Relaxed structures: V7Mo2

Biaxial strain was applied to V7Mo2 in the (100) plane. Positive strain is tensile. The atoms and the rest of the lattice relaxed, so that the only stress is the imposed one.

V7Mo2 (C2/m), +0.75% biaxial strain in the (100) plane, relaxed in r2SCAN (VASP):
{"group": "C2/m", "cell": {"a": 9.459, "b": 3.051, "c": 9.14, "beta": 108.33}, "sites": [["Mo", "4i", 0.168, 0.5, 0.2226], ["V", "2a", 0, 0, 0], ["V", "4i", 0.006, 0, 0.3359], ["V", "4i", 0.1641, 0.5, 0.5577], ["V", "4i", 0.169, 0.5, 0.8865]]}

V7Mo2 (C2/m), +0.75% biaxial strain in the (100) plane, relaxed in PBEsol (VASP):
{"group": "C2/m", "cell": {"a": 9.388, "b": 3.025, "c": 9.063, "beta": 108.36}, "sites": [["Mo", "4i", 0.168, 0.5, 0.2227], ["V", "2a", 0, 0, 0], ["V", "4i", 0.0049, 0, 0.3358], ["V", "4i", 0.1643, 0.5, 0.557], ["V", "4i", 0.1683, 0.5, 0.887]]}

V7Mo2 (C2/m), +1.5% biaxial strain in the (100) plane, relaxed in r2SCAN (VASP):
{"group": "C2/m", "cell": {"a": 9.406, "b": 3.074, "c": 9.208, "beta": 108.62}, "sites": [["Mo", "4i", 0.1681, 0.5, 0.2226], ["V", "2a", 0, 0, 0], ["V", "4i", 0.0063, 0, 0.3356], ["V", "4i", 0.1638, 0.5, 0.5576], ["V", "4i", 0.1694, 0.5, 0.8867]]}

V7Mo2 (C2/m), +1.5% biaxial strain in the (100) plane, relaxed in PBEsol (VASP):
{"group": "C2/m", "cell": {"a": 9.34, "b": 3.047, "c": 9.131, "beta": 108.67}, "sites": [["Mo", "4i", 0.168, 0.5, 0.2227], ["V", "2a", 0, 0, 0], ["V", "4i", 0.0052, 0, 0.3356], ["V", "4i", 0.1641, 0.5, 0.5568], ["V", "4i", 0.1687, 0.5, 0.8872]]}

V7Mo2 (C2/m), +2.25% biaxial strain in the (100) plane, relaxed in r2SCAN (VASP):
{"group": "C2/m", "cell": {"a": 9.356, "b": 3.097, "c": 9.276, "beta": 108.99}, "sites": [["Mo", "4i", 0.1681, 0.5, 0.2226], ["V", "2a", 0, 0, 0], ["V", "4i", 0.0067, 0, 0.3353], ["V", "4i", 0.1634, 0.5, 0.5573], ["V", "4i", 0.1697, 0.5, 0.887]]}

V7Mo2 (C2/m), +2.25% biaxial strain in the (100) plane, relaxed in PBEsol (VASP):
{"group": "C2/m", "cell": {"a": 9.294, "b": 3.07, "c": 9.198, "beta": 109.03}, "sites": [["Mo", "4i", 0.168, 0.5, 0.2228], ["V", "2a", 0, 0, 0], ["V", "4i", 0.0055, 0, 0.3353], ["V", "4i", 0.1638, 0.5, 0.5566], ["V", "4i", 0.169, 0.5, 0.8874]]}

V7Mo2 (C2/m), +2.25% biaxial strain in the (100) plane, other dimensions held, relaxed in r2SCAN (VASP):
{"group": "C2/m", "cell": {"a": 9.534, "b": 3.097, "c": 9.276, "beta": 108.49}, "sites": [["Mo", "4i", 0.168, 0.5, 0.2225], ["V", "2a", 0, 0, 0], ["V", "4i", 0.0065, 0, 0.3356], ["V", "4i", 0.1642, 0.5, 0.5582], ["V", "4i", 0.1698, 0.5, 0.8864]]}

V7Mo2 (C2/m), +2.25% biaxial strain in the (100) plane, other dimensions held, relaxed in PBEsol (VASP):
{"group": "C2/m", "cell": {"a": 9.459, "b": 3.07, "c": 9.198, "beta": 108.47}, "sites": [["Mo", "4i", 0.1678, 0.5, 0.2226], ["V", "2a", 0, 0, 0], ["V", "4i", 0.0054, 0, 0.3355], ["V", "4i", 0.1644, 0.5, 0.5575], ["V", "4i", 0.1692, 0.5, 0.8868]]}
